Relaxed structures: InSe on PbI2

In the stack, the two sheets are strained by up to about 3% to share a cell.

The stack (I14In18Pb7Se18), relaxed in r2SCAN+rVV10:
57
Lattice="12.0559 0 0 6.0279 10.4407 0 0 0 26.735" pbc="T T F"
I 5.167 0.994 6.996
I 12.916 2.486 6.997
I 8.612 3.977 6.996
I 4.305 5.469 6.995
I 12.056 6.96 6.996
I 7.751 8.453 6.996
I 15.501 9.943 6.997
Pb 0 0 8.885
Pb 7.751 1.492 8.884
Pb 3.444 2.982 8.885
Pb 11.196 4.473 8.883
Pb 6.889 5.966 8.885
Pb 14.64 7.458 8.882
Pb 10.332 8.949 8.881
I 2.585 0.505 10.775
I 10.334 1.987 10.78
I 6.03 3.481 10.781
I 13.773 4.964 10.767
I 9.464 6.468 10.764
I 5.169 7.951 10.778
I 12.925 9.446 10.753
Se 4.326 2.488 14.391
Se 8.345 2.49 14.391
Se 12.369 2.491 14.39
Se 6.339 5.969 14.389
Se 10.364 5.966 14.407
Se 14.38 5.978 14.405
Se 8.346 9.443 14.398
Se 12.359 9.45 14.418
Se 16.382 9.456 14.395
In 0.31 0.172 15.669
In 4.326 0.171 15.674
In 8.349 0.173 15.672
In 2.319 3.65 15.671
In 10.358 3.647 15.671
In 6.338 3.651 15.669
In 4.332 7.133 15.671
In 8.345 7.129 15.672
In 12.366 7.129 15.679
In 0.308 0.169 18.46
In 4.326 0.17 18.46
In 8.348 0.17 18.46
In 2.319 3.652 18.46
In 6.339 3.65 18.461
In 10.357 3.651 18.462
In 4.33 7.131 18.461
In 8.349 7.13 18.46
In 12.366 7.131 18.461
Se 4.329 2.49 19.732
Se 8.347 2.49 19.734
Se 12.366 2.49 19.733
Se 6.338 5.97 19.734
Se 10.356 5.97 19.733
Se 14.376 5.97 19.734
Se 8.346 9.45 19.734
Se 12.366 9.451 19.733
Se 16.385 9.452 19.737
